Relaxed structures from a DFT study of CCC(C)O adsorbed on Ru(10-11)

They can include metastable forms and reference structures, such as a clean host or a free molecule. Learned potentials proposed many of the starting structures, and made any amorphous part.

A slab (C4ORu56), relaxed in rev-vdW-DF2 with the first 28 atoms held:
61
Lattice="9.7555 0 0 -4.8777 9.4871 0 0 0 22.5" pbc="T T F"
Ru 3.493 0 6
Ru 8.371 1.355 6
Ru 3.493 2.711 6
Ru -1.385 4.066 6
Ru 3.493 5.421 6
Ru -1.385 6.777 6
Ru 3.493 8.132 6
Ru 0.866 0 6.343
Ru 5.743 1.355 6.343
Ru 0.866 2.711 6.343
Ru 5.744 4.066 6.343
Ru 0.866 5.421 6.343
Ru 5.744 6.777 6.343
Ru 0.866 8.132 6.343
Ru 7.241 0 8.058
Ru 2.363 1.355 8.058
Ru 7.241 2.711 8.058
Ru 2.363 4.066 8.058
Ru -2.515 5.421 8.058
Ru 2.363 6.777 8.058
Ru -2.515 8.132 8.058
Ru 4.614 0 8.401
Ru -0.264 1.355 8.401
Ru 4.614 2.711 8.401
Ru -0.264 4.066 8.401
Ru 4.614 5.421 8.401
Ru -0.264 6.777 8.401
Ru 4.614 8.132 8.401
Ru 1.211 2.715 10.104
Ru 6.122 4.093 10.147
Ru 1.214 5.415 10.145
Ru 6.101 6.785 10.128
Ru 1.223 8.132 10.146
Ru 1.212 0.013 10.153
Ru 6.12 1.347 10.151
Ru 3.469 1.348 10.487
Ru 8.349 2.709 10.476
Ru 3.45 4.077 10.451
Ru -1.399 5.432 10.489
Ru 3.478 6.763 10.512
Ru -1.41 8.139 10.482
Ru 3.457 9.478 10.48
Ru 0.145 1.371 12.145
Ru 5.01 2.737 12.115
Ru 0.16 4.05 12.134
Ru 4.995 8.144 12.145
Ru 5 0.003 12.217
Ru 5.01 5.422 12.21
Ru 0.131 6.774 12.151
Ru 7.299 4.12 12.434
Ru -2.55 6.787 12.422
Ru 2.35 8.103 12.426
Ru -2.56 9.463 12.426
Ru 7.27 1.367 12.512
Ru 2.354 2.665 12.546
Ru 2.363 5.466 12.507
C 3.784 4.226 13.405
C 5.542 1.36 13.594
C 3.875 2.955 13.935
C 4.82 2.041 14.72
O 4.978 1.999 15.914

A slab (C4ORu56), relaxed in rev-vdW-DF2 with the first 28 atoms held:
61
Lattice="9.7555 0 0 -4.8777 9.4871 0 0 0 22.5" pbc="T T F"
Ru 3.493 0 6
Ru 8.371 1.355 6
Ru 3.493 2.711 6
Ru -1.385 4.066 6
Ru 3.493 5.421 6
Ru -1.385 6.777 6
Ru 3.493 8.132 6
Ru 0.866 0 6.343
Ru 5.743 1.355 6.343
Ru 0.866 2.711 6.343
Ru 5.744 4.066 6.343
Ru 0.866 5.421 6.343
Ru 5.744 6.777 6.343
Ru 0.866 8.132 6.343
Ru 7.241 0 8.058
Ru 2.363 1.355 8.058
Ru 7.241 2.711 8.058
Ru 2.363 4.066 8.058
Ru -2.515 5.421 8.058
Ru 2.363 6.777 8.058
Ru -2.515 8.132 8.058
Ru 4.614 0 8.401
Ru -0.264 1.355 8.401
Ru 4.614 2.711 8.401
Ru -0.264 4.066 8.401
Ru 4.614 5.421 8.401
Ru -0.264 6.777 8.401
Ru 4.614 8.132 8.401
Ru 1.23 0.002 10.128
Ru 6.087 1.371 10.142
Ru 6.106 4.063 10.14
Ru 1.248 2.707 10.158
Ru 1.246 5.448 10.158
Ru 6.091 6.774 10.151
Ru 1.213 8.139 10.154
Ru 3.486 6.818 10.445
Ru 8.34 0.009 10.483
Ru 3.474 1.34 10.465
Ru -1.392 2.723 10.459
Ru 3.469 4.081 10.476
Ru -1.389 5.409 10.497
Ru -1.415 8.128 10.492
Ru 4.988 0.028 12.143
Ru 4.983 2.71 12.132
Ru 5.01 5.423 12.131
Ru 0.101 6.81 12.146
Ru 5 8.12 12.137
Ru 0.089 1.344 12.166
Ru 0.151 4.053 12.181
Ru -2.545 6.769 12.422
Ru 2.327 8.149 12.419
Ru -2.565 9.475 12.42
Ru 7.213 1.325 12.477
Ru 2.364 2.664 12.544
Ru 7.229 4.079 12.479
Ru 2.41 5.523 12.51
C -1.172 2.666 13.314
C 1.683 4.333 13.83
C 0.93 3.26 14.084
C -0.382 2.712 14.597
O -0.677 2.404 15.727

A slab (C4ORu56), relaxed in rev-vdW-DF2 with the first 28 atoms held:
61
Lattice="9.7555 0 0 -4.8777 9.4871 0 0 0 22.5" pbc="T T F"
Ru 3.493 0 6
Ru 8.371 1.355 6
Ru 3.493 2.711 6
Ru -1.385 4.066 6
Ru 3.493 5.421 6
Ru -1.385 6.777 6
Ru 3.493 8.132 6
Ru 0.866 0 6.343
Ru 5.743 1.355 6.343
Ru 0.866 2.711 6.343
Ru 5.744 4.066 6.343
Ru 0.866 5.421 6.343
Ru 5.744 6.777 6.343
Ru 0.866 8.132 6.343
Ru 7.241 0 8.058
Ru 2.363 1.355 8.058
Ru 7.241 2.711 8.058
Ru 2.363 4.066 8.058
Ru -2.515 5.421 8.058
Ru 2.363 6.777 8.058
Ru -2.515 8.132 8.058
Ru 4.614 0 8.401
Ru -0.264 1.355 8.401
Ru 4.614 2.711 8.401
Ru -0.264 4.066 8.401
Ru 4.614 5.421 8.401
Ru -0.264 6.777 8.401
Ru 4.614 8.132 8.401
Ru 1.212 0.005 10.095
Ru 6.114 4.069 10.129
Ru 1.248 8.107 10.142
Ru 6.141 1.4 10.162
Ru 1.206 2.704 10.151
Ru 1.217 5.434 10.157
Ru 6.096 6.792 10.158
Ru 3.456 1.369 10.44
Ru 3.481 6.739 10.427
Ru 8.347 0.003 10.476
Ru -1.389 2.743 10.463
Ru 3.456 4.056 10.496
Ru -1.389 5.452 10.524
Ru -1.399 8.1 10.487
Ru 4.995 0.012 12.052
Ru 0.134 1.361 12.143
Ru 5.008 5.428 12.13
Ru 5.021 8.141 12.137
Ru 4.988 2.733 12.214
Ru 0.123 4.051 12.158
Ru 0.11 6.795 12.277
Ru 7.198 4.035 12.433
Ru 2.35 5.444 12.417
Ru -2.559 6.758 12.442
Ru 2.353 2.774 12.503
Ru 2.438 8.113 12.48
Ru -2.57 9.46 12.518
Ru 7.241 1.334 12.57
C 3.762 1.55 13.371
C 1.441 9.355 13.687
C 3.847 0.262 13.882
C 0.114 8.856 14.107
O -0.094 7.55 14.24

A slab (C4ORu56), relaxed in rev-vdW-DF2 with the first 28 atoms held:
61
Lattice="9.7555 0 0 -4.8777 9.4871 0 0 0 22.5" pbc="T T F"
Ru 3.493 0 6
Ru 8.371 1.355 6
Ru 3.493 2.711 6
Ru -1.385 4.066 6
Ru 3.493 5.421 6
Ru -1.385 6.777 6
Ru 3.493 8.132 6
Ru 0.866 0 6.343
Ru 5.743 1.355 6.343
Ru 0.866 2.711 6.343
Ru 5.744 4.066 6.343
Ru 0.866 5.421 6.343
Ru 5.744 6.777 6.343
Ru 0.866 8.132 6.343
Ru 7.241 0 8.058
Ru 2.363 1.355 8.058
Ru 7.241 2.711 8.058
Ru 2.363 4.066 8.058
Ru -2.515 5.421 8.058
Ru 2.363 6.777 8.058
Ru -2.515 8.132 8.058
Ru 4.614 0 8.401
Ru -0.264 1.355 8.401
Ru 4.614 2.711 8.401
Ru -0.264 4.066 8.401
Ru 4.614 5.421 8.401
Ru -0.264 6.777 8.401
Ru 4.614 8.132 8.401
Ru 1.232 0.015 10.124
Ru 6.11 1.352 10.123
Ru 1.213 2.724 10.135
Ru 1.215 5.424 10.118
Ru 1.215 8.127 10.141
Ru 6.113 4.065 10.151
Ru 6.103 6.786 10.16
Ru 3.476 1.377 10.48
Ru 8.344 2.712 10.478
Ru 3.476 4.08 10.481
Ru -1.411 5.432 10.471
Ru 3.466 6.775 10.491
Ru -1.409 8.146 10.477
Ru 3.474 9.476 10.485
Ru 0.121 1.374 12.134
Ru 0.146 4.079 12.123
Ru 0.132 6.772 12.125
Ru 0.122 9.486 12.136
Ru 5.017 2.708 12.204
Ru 4.998 5.424 12.248
Ru 5.013 8.173 12.209
Ru 7.193 1.383 12.419
Ru 7.272 4.087 12.433
Ru -2.485 6.78 12.438
Ru -2.553 9.486 12.421
Ru 2.349 2.63 12.479
Ru 2.381 5.412 12.546
Ru 2.344 8.23 12.491
C 3.728 3.822 13.376
C 3.752 7.135 13.464
C 3.891 5.916 14.023
C 3.861 4.582 14.667
O 3.91 4.244 15.826
